Relaxed structures from a DFT study of the perfect 60° dislocation in GaAs (F-43m)

They can include metastable forms and reference structures, such as a clean host or a free molecule. Learned potentials proposed many of the starting structures, and made any amorphous part.

A clean dipole's atoms and cell (144 As and 144 Ga atoms), relaxed in r2SCAN:
288
Lattice="18.9593 -19.7436 -0.8544 22.6751 19.7436 0.679 0 0 8.0168" pbc="T T T"
As 17.932 -0.435 -0.08
As 24.857 -0.429 -0.052
Ga 13.272 0.226 -0.016
Ga 18.351 -2.876 0.137
As 20.65 -16.865 0.226
Ga 23.033 -16.026 0.23
As 16.105 -3.736 0.209
As 23.037 -3.706 0.164
Ga 25.344 -2.868 0.173
Ga 16.133 -16.05 0.279
As 16.287 -13.596 0.347
As 23.198 -13.557 0.292
Ga 25.561 -12.76 0.341
Ga 18.589 -12.745 0.303
As 18.633 -10.286 0.324
As 25.617 -10.269 0.339
Ga 20.939 -9.455 0.303
As 20.887 -6.992 0.269
Ga 16.272 -6.188 0.3
Ga 23.195 -6.171 0.267
Ga 14.082 -9.514 0.383
Ga 27.965 -9.439 0.416
As 14.03 -7.096 0.367
As 27.973 -6.919 0.355
Ga 30.317 -5.992 0.433
As 30.357 -3.435 0.352
As 11.786 -10.29 0.507
Ga 11.682 -3.116 0.455
Ga 9.458 -6.343 0.606
As 7.153 -7.05 0.696
As 9.446 -3.957 0.69
Ga 32.898 -2.738 0.661
Ga 5.162 -2.852 0.807
As 11.225 -0.762 0.796
As 40.438 -0.44 0.83
Ga 8.255 0.271 0.837
As 33.526 -0.317 0.905
Ga 35.94 0.447 0.863
As 5.753 -0.451 0.967
Ga 1.17 0.443 0.992
As 36.491 2.87 1.01
As 8.841 2.726 1.147
Ga 34.473 7.047 1.13
Ga 32.167 3.973 1.172
As 32.159 6.361 1.221
As 29.93 3.114 1.305
Ga 29.838 10.287 1.315
Ga 11.341 3.466 1.394
As 11.327 6.013 1.377
Ga 27.588 7.081 1.394
As 13.669 9.452 1.4
As 27.546 9.501 1.404
As 25.339 6.193 1.504
Ga 13.665 6.932 1.459
Ga 20.737 6.994 1.55
As 20.69 9.453 1.515
Ga 16.015 10.278 1.48
Ga 22.996 10.289 1.492
As 23.047 12.744 1.514
As 16.075 12.766 1.481
Ga 18.437 13.562 1.528
Ga 25.353 13.595 1.472
As 25.521 16.045 1.539
As 16.289 2.844 1.634
Ga 25.473 3.748 1.571
As 18.43 6.167 1.553
As 18.631 16.026 1.585
Ga 21.007 16.866 1.593
As 23.238 2.865 1.664
Ga 18.586 3.704 1.653
As 21.388 -0.433 1.938
As 28.304 -0.355 1.941
Ga 16.804 0.413 1.929
Ga 23.646 0.426 1.905
As 14.588 -0.485 2.006
Ga 21.811 -2.877 2.136
Ga 19.547 -16.028 2.241
As 19.532 -3.712 2.162
As 26.625 -3.655 2.221
Ga 14.969 -2.928 2.225
Ga 30.297 0.91 2.233
As 17.21 -16.897 2.268
As 19.719 -13.567 2.3
Ga 22.051 -12.738 2.299
As 22.104 -10.27 2.31
Ga 17.488 -9.458 2.33
Ga 24.435 -9.452 2.333
As 17.424 -7.007 2.306
As 24.403 -6.975 2.287
Ga 19.706 -6.169 2.262
Ga 26.731 -6.136 2.333
Ga 28.971 -2.77 2.284
Ga 15.189 -12.737 2.36
As 15.205 -10.301 2.393
As 29.133 -10.321 2.445
Ga 12.914 -6.397 2.412
As 12.84 -4.012 2.371
Ga 10.633 -9.522 2.531
As 31.494 -6.888 2.47
As 10.611 -7.123 2.576
Ga 33.872 -6.123 2.623
Ga 6.061 -6.214 2.721
As 34.034 -3.638 2.673
Ga 8.419 -3.103 2.738
Ga 36.472 -2.863 2.74
As 6.121 -3.786 2.801
Ga 39.377 0.415 2.849
As 36.991 -0.433 2.857
Ga 4.633 0.437 2.946
As 8.855 -0.69 3.02
As 2.252 -0.416 2.973
Ga 32.598 0.735 2.953
Ga 35.494 3.794 3.033
As 5.207 2.863 3.079
As 33.201 3.09 3.146
Ga 7.659 3.615 3.136
As 35.569 6.217 3.116
As 7.761 6.114 3.203
Ga 31.023 7.117 3.248
As 11.286 -0.932 3.311
Ga 28.788 3.908 3.326
Ga 10.136 6.891 3.346
As 30.987 9.518 3.299
As 28.743 6.315 3.382
Ga 12.495 10.323 3.38
Ga 26.415 10.31 3.424
As 12.688 2.771 3.512
As 14.899 6.14 3.493
Ga 17.23 6.98 3.542
Ga 24.186 7.013 3.511
As 17.197 9.454 3.496
As 24.133 9.461 3.491
Ga 19.528 10.272 3.518
As 19.587 12.736 3.529
As 26.439 12.743 3.465
Ga 21.919 13.57 3.527
As 26.625 2.917 3.582
Ga 15.034 3.661 3.596
As 21.907 6.168 3.561
As 22.112 16.026 3.585
Ga 24.449 16.894 3.558
As 19.796 2.865 3.685
Ga 22.069 3.713 3.652
Ga 13.263 0.393 3.903
Ga 20.216 0.424 3.925
Ga 27.071 0.502 3.89
As 17.965 -0.437 3.972
As 24.851 -0.428 3.95
As 20.657 -16.867 4.235
Ga 23.042 -16.038 4.24
As 16.125 -3.748 4.234
As 23.033 -3.705 4.167
Ga 18.367 -2.879 4.159
Ga 25.341 -2.867 4.179
Ga 16.131 -16.048 4.282
As 16.286 -13.595 4.346
As 23.201 -13.566 4.301
Ga 25.566 -12.771 4.347
Ga 18.588 -12.743 4.31
As 18.631 -10.284 4.329
As 25.619 -10.277 4.347
Ga 20.937 -9.452 4.309
As 20.885 -6.99 4.273
Ga 16.276 -6.196 4.317
Ga 23.193 -6.169 4.273
Ga 11.636 -3.164 4.302
Ga 14.082 -9.511 4.424
Ga 27.965 -9.441 4.423
As 14.03 -7.094 4.438
As 27.973 -6.921 4.363
Ga 30.317 -5.993 4.441
As 30.357 -3.436 4.361
As 11.785 -10.287 4.517
Ga 9.471 -6.363 4.607
As 7.159 -7.051 4.701
As 9.431 -3.976 4.713
Ga 32.897 -2.738 4.67
Ga 5.152 -2.863 4.839
As 40.456 -0.441 4.84
As 33.523 -0.317 4.913
Ga 35.935 0.447 4.871
As 5.615 -0.431 4.968
Ga 1.199 0.439 4.999
As 36.49 2.869 5.017
Ga 7.996 0.327 5.06
Ga 34.472 7.049 5.14
As 8.795 2.737 5.157
Ga 32.167 3.973 5.181
As 32.159 6.362 5.23
As 29.93 3.113 5.313
Ga 29.839 10.286 5.325
As 11.318 6.007 5.391
Ga 27.589 7.082 5.403
As 13.667 9.448 5.408
As 27.546 9.501 5.413
Ga 11.334 3.455 5.452
As 25.34 6.195 5.513
Ga 13.661 6.925 5.472
As 20.688 9.45 5.524
Ga 16.014 10.276 5.489
Ga 22.994 10.287 5.502
As 23.043 12.742 5.524
As 16.075 12.765 5.489
Ga 18.438 13.562 5.536
Ga 25.347 13.594 5.486
As 16.282 2.847 5.647
Ga 25.475 3.75 5.579
As 18.427 6.16 5.562
Ga 20.734 6.99 5.559
As 18.634 16.026 5.593
As 25.51 16.044 5.554
Ga 21.011 16.867 5.6
As 23.24 2.866 5.673
Ga 18.587 3.696 5.662
As 28.3 -0.355 5.948
Ga 16.689 0.403 5.905
Ga 23.664 0.43 5.919
As 14.427 -0.498 5.964
As 21.414 -0.435 5.953
Ga 21.822 -2.88 6.149
Ga 19.546 -16.028 6.246
As 19.546 -3.716 6.177
As 26.623 -3.655 6.228
Ga 14.938 -2.926 6.207
Ga 30.295 0.908 6.241
As 17.207 -16.892 6.275
As 19.718 -13.566 6.307
Ga 22.05 -12.736 6.304
As 22.102 -10.268 6.316
Ga 17.495 -9.462 6.341
Ga 24.433 -9.452 6.338
As 17.434 -7.011 6.318
As 24.401 -6.974 6.294
Ga 19.715 -6.173 6.273
Ga 26.73 -6.136 6.34
Ga 28.969 -2.77 6.292
Ga 15.195 -12.76 6.368
As 15.222 -10.332 6.401
Ga 12.856 -6.255 6.422
As 12.731 -3.824 6.377
As 29.133 -10.315 6.453
Ga 10.64 -9.514 6.542
As 31.494 -6.887 6.478
As 10.601 -7.112 6.596
Ga 33.873 -6.122 6.631
Ga 6.081 -6.188 6.727
As 34.035 -3.637 6.681
Ga 8.474 -2.958 6.745
Ga 36.473 -2.862 6.747
As 6.187 -3.758 6.807
As 9.235 -0.661 6.83
As 36.991 -0.432 6.862
Ga 39.376 0.419 6.85
As 2.252 -0.416 7.005
Ga 4.635 0.43 7.022
Ga 32.596 0.733 6.962
Ga 35.492 3.79 7.041
As 5.208 2.862 7.101
As 35.569 6.213 7.123
As 33.2 3.088 7.154
Ga 7.664 3.629 7.162
As 7.761 6.122 7.222
Ga 28.79 3.91 7.334
Ga 31.025 7.122 7.257
As 30.991 9.524 7.309
As 28.745 6.317 7.391
Ga 10.137 6.901 7.358
Ga 12.496 10.325 7.388
Ga 26.42 10.319 7.432
As 12.689 2.666 7.518
As 14.893 6.123 7.503
Ga 17.223 6.971 7.549
Ga 24.188 7.016 7.52
As 17.194 9.449 7.504
As 24.138 9.465 7.499
Ga 19.525 10.269 7.526
As 19.585 12.734 7.538
As 26.456 12.755 7.471
Ga 21.916 13.568 7.537
As 26.626 2.918 7.59
Ga 14.998 3.635 7.602
As 21.908 6.168 7.569
As 22.107 16.025 7.596
Ga 24.442 16.894 7.574
As 19.796 2.865 7.694
Ga 22.069 3.712 7.66
Ga 20.194 0.419 7.906
Ga 27.075 0.503 7.903

A clean dipole's atoms and cell (144 As and 144 Ga atoms), relaxed in r2SCAN:
288
Lattice="18.954 -19.7373 -0.8976 22.6466 19.7373 0.5056 0 0 8.0168" pbc="T T T"
As 24.83 -0.44 -0.228
As 23.023 -3.715 0.013
Ga 18.344 -2.887 -0.001
Ga 25.328 -2.876 0.015
Ga 23.189 -6.179 0.142
As 16.108 -3.761 0.086
As 20.656 -16.867 0.212
Ga 23.036 -16.032 0.208
As 23.199 -13.565 0.238
As 25.616 -10.282 0.232
Ga 20.937 -9.459 0.224
As 20.883 -6.999 0.164
As 27.966 -6.927 0.207
Ga 16.277 -6.201 0.224
As 30.344 -3.441 0.189
Ga 16.134 -16.042 0.271
As 16.286 -13.587 0.329
Ga 25.563 -12.773 0.253
Ga 18.59 -12.747 0.268
As 18.633 -10.292 0.268
Ga 27.962 -9.447 0.271
Ga 30.307 -5.998 0.273
Ga 14.078 -9.486 0.388
As 14.021 -7.064 0.392
Ga 11.652 -3.025 0.418
As 11.145 -0.65 0.386
As 11.794 -10.294 0.513
Ga 32.883 -2.744 0.494
Ga 9.482 -6.376 0.623
As 7.17 -7.056 0.727
As 9.478 -3.994 0.746
As 40.433 -0.443 0.664
As 33.509 -0.323 0.737
Ga 35.92 0.439 0.694
As 36.468 2.862 0.838
Ga 5.177 -2.864 0.878
Ga 1.205 0.435 1.049
Ga 32.144 3.964 1.008
Ga 34.451 7.038 0.961
As 5.715 -0.448 1.075
Ga 8.141 0.322 1.069
As 8.829 2.736 1.139
As 29.909 3.104 1.144
As 32.138 6.353 1.06
As 11.321 5.995 1.25
Ga 27.568 7.069 1.24
Ga 29.82 10.274 1.164
Ga 11.364 3.442 1.264
Ga 13.657 6.916 1.326
As 13.662 9.438 1.274
As 27.528 9.489 1.257
Ga 16.007 10.265 1.348
Ga 25.336 13.582 1.34
Ga 25.451 3.737 1.412
As 18.411 6.145 1.407
As 25.319 6.182 1.352
Ga 20.716 6.976 1.403
As 20.674 9.437 1.375
Ga 22.978 10.274 1.35
As 23.032 12.731 1.38
As 16.068 12.753 1.353
Ga 18.428 13.55 1.396
As 25.507 16.033 1.419
As 14.453 -0.552 1.543
As 16.258 2.827 1.462
As 23.216 2.854 1.503
Ga 18.56 3.679 1.491
As 18.625 16.015 1.457
Ga 21 16.857 1.465
As 21.37 -0.448 1.75
Ga 16.681 0.378 1.667
Ga 23.626 0.415 1.732
As 28.281 -0.363 1.774
As 19.527 -3.724 2.025
Ga 21.802 -2.888 1.987
As 26.612 -3.663 2.064
Ga 14.94 -2.937 2.073
Ga 28.956 -2.777 2.121
Ga 30.275 0.898 2.069
Ga 19.548 -16.029 2.224
Ga 22.05 -12.741 2.242
As 22.102 -10.275 2.23
Ga 24.432 -9.46 2.226
As 17.43 -7.02 2.229
As 24.397 -6.984 2.162
Ga 19.707 -6.178 2.16
Ga 26.724 -6.144 2.187
As 17.211 -16.889 2.261
As 19.72 -13.571 2.264
Ga 15.191 -12.735 2.348
As 29.127 -10.325 2.294
Ga 17.493 -9.466 2.278
As 31.483 -6.893 2.308
As 15.209 -10.301 2.377
Ga 12.879 -6.271 2.414
As 12.758 -3.859 2.401
Ga 10.648 -9.527 2.541
Ga 33.861 -6.128 2.454
As 34.021 -3.643 2.505
As 10.622 -7.129 2.6
Ga 36.458 -2.868 2.569
As 36.976 -0.438 2.687
Ga 39.36 0.415 2.677
Ga 6.082 -6.214 2.756
Ga 8.468 -3.102 2.793
Ga 32.578 0.725 2.786
As 6.165 -3.783 2.856
Ga 35.47 3.784 2.862
As 35.547 6.206 2.943
As 2.277 -0.422 3.047
As 33.179 3.081 2.98
As 9.055 -0.735 3.095
Ga 4.656 0.429 3.077
As 5.212 2.856 3.108
Ga 7.66 3.612 3.138
Ga 31.002 7.11 3.088
As 30.971 9.511 3.145
Ga 28.767 3.899 3.165
As 7.766 6.105 3.162
As 28.724 6.306 3.227
Ga 10.145 6.882 3.233
As 12.674 2.697 3.307
As 24.118 9.45 3.347
Ga 12.492 10.312 3.258
Ga 26.399 10.299 3.278
As 26.43 12.735 3.327
Ga 13.152 0.226 3.425
As 26.604 2.908 3.422
Ga 14.994 3.629 3.422
As 14.884 6.115 3.354
As 21.888 6.153 3.412
Ga 17.211 6.959 3.397
Ga 24.166 7.001 3.361
As 17.184 9.437 3.361
Ga 19.513 10.257 3.38
As 19.576 12.723 3.397
Ga 21.905 13.558 3.394
Ga 24.436 16.882 3.439
As 19.771 2.851 3.52
Ga 22.045 3.697 3.492
As 22.101 16.016 3.459
As 17.905 -0.453 3.72
Ga 20.165 0.404 3.712
Ga 27.049 0.492 3.725
As 24.829 -0.44 3.78
As 23.023 -3.715 4.021
Ga 18.344 -2.887 4.007
Ga 25.328 -2.876 4.023
As 16.108 -3.761 4.095
As 20.656 -16.867 4.22
Ga 23.036 -16.032 4.217
As 23.199 -13.565 4.246
As 25.616 -10.282 4.24
Ga 20.937 -9.459 4.232
As 20.883 -6.999 4.172
As 27.966 -6.927 4.215
Ga 16.277 -6.201 4.233
Ga 23.189 -6.179 4.15
As 30.344 -3.441 4.198
Ga 16.134 -16.042 4.279
As 16.286 -13.587 4.337
Ga 25.563 -12.773 4.261
Ga 18.59 -12.747 4.276
As 18.633 -10.292 4.277
Ga 27.962 -9.447 4.28
Ga 30.307 -5.998 4.281
Ga 14.079 -9.486 4.396
As 14.021 -7.064 4.4
Ga 11.652 -3.025 4.427
As 11.145 -0.65 4.394
As 11.794 -10.294 4.522
Ga 32.883 -2.744 4.503
Ga 9.482 -6.376 4.631
As 7.17 -7.056 4.736
As 40.433 -0.443 4.672
As 33.508 -0.323 4.746
Ga 35.92 0.44 4.702
As 9.478 -3.994 4.755
As 36.468 2.862 4.846
Ga 5.177 -2.864 4.886
Ga 32.145 3.965 5.016
Ga 34.451 7.038 4.969
As 5.715 -0.448 5.083
Ga 8.141 0.323 5.077
Ga 1.205 0.435 5.057
As 8.829 2.736 5.147
As 32.138 6.353 5.068
As 29.909 3.106 5.152
Ga 27.568 7.069 5.248
Ga 29.82 10.274 5.172
Ga 11.364 3.442 5.273
As 11.321 5.995 5.258
Ga 13.657 6.916 5.334
As 13.662 9.438 5.283
As 27.528 9.489 5.265
Ga 25.336 13.582 5.348
Ga 25.451 3.737 5.42
As 18.411 6.145 5.415
As 25.319 6.182 5.361
Ga 20.716 6.976 5.411
As 20.674 9.437 5.384
Ga 16.007 10.265 5.356
Ga 22.978 10.274 5.359
As 23.032 12.731 5.388
As 16.068 12.753 5.362
Ga 18.428 13.55 5.405
As 25.507 16.033 5.427
As 16.258 2.827 5.47
As 23.216 2.854 5.512
Ga 18.56 3.679 5.499
As 18.625 16.015 5.466
Ga 21 16.857 5.474
As 14.452 -0.552 5.551
Ga 16.681 0.378 5.676
Ga 23.626 0.415 5.741
As 21.37 -0.448 5.758
As 28.281 -0.363 5.782
As 19.527 -3.724 6.034
Ga 21.802 -2.888 5.995
As 26.612 -3.663 6.072
Ga 14.94 -2.936 6.081
Ga 28.956 -2.777 6.13
Ga 30.275 0.899 6.075
Ga 19.548 -16.029 6.233
As 22.102 -10.275 6.239
Ga 24.432 -9.46 6.234
As 17.43 -7.02 6.237
As 24.397 -6.984 6.171
Ga 19.707 -6.178 6.169
Ga 26.724 -6.144 6.195
As 17.211 -16.889 6.27
As 19.72 -13.571 6.273
Ga 22.05 -12.741 6.251
As 29.127 -10.325 6.303
Ga 17.493 -9.466 6.286
As 31.483 -6.893 6.316
Ga 15.191 -12.735 6.356
As 15.209 -10.301 6.385
Ga 12.879 -6.271 6.422
As 12.758 -3.859 6.41
Ga 10.648 -9.527 6.549
Ga 33.861 -6.128 6.462
As 34.021 -3.643 6.514
As 10.622 -7.129 6.608
Ga 36.458 -2.868 6.578
As 36.977 -0.438 6.695
Ga 39.36 0.415 6.686
Ga 6.082 -6.214 6.764
Ga 8.468 -3.102 6.801
Ga 32.577 0.725 6.794
As 6.165 -3.783 6.865
Ga 35.47 3.784 6.871
As 33.179 3.08 6.989
As 35.547 6.206 6.952
As 9.055 -0.735 7.104
As 2.277 -0.422 7.056
Ga 4.656 0.429 7.085
As 5.212 2.856 7.116
Ga 7.66 3.612 7.146
Ga 31.002 7.11 7.096
Ga 28.767 3.899 7.174
As 7.766 6.105 7.17
As 28.724 6.306 7.235
Ga 10.145 6.882 7.242
As 30.971 9.511 7.154
As 12.674 2.697 7.316
Ga 12.492 10.312 7.266
Ga 26.399 10.299 7.286
As 26.43 12.735 7.335
Ga 13.153 0.226 7.434
As 26.604 2.908 7.43
Ga 14.994 3.629 7.431
As 14.884 6.115 7.362
As 21.888 6.153 7.42
Ga 17.211 6.959 7.406
Ga 24.166 7.001 7.369
As 17.184 9.437 7.369
As 24.118 9.45 7.355
Ga 19.513 10.257 7.388
As 19.576 12.723 7.406
Ga 21.905 13.558 7.402
Ga 24.436 16.882 7.447
As 19.771 2.851 7.529
Ga 22.045 3.697 7.5
As 22.101 16.016 7.468
As 17.905 -0.453 7.728
Ga 20.165 0.404 7.721
Ga 27.05 0.492 7.733
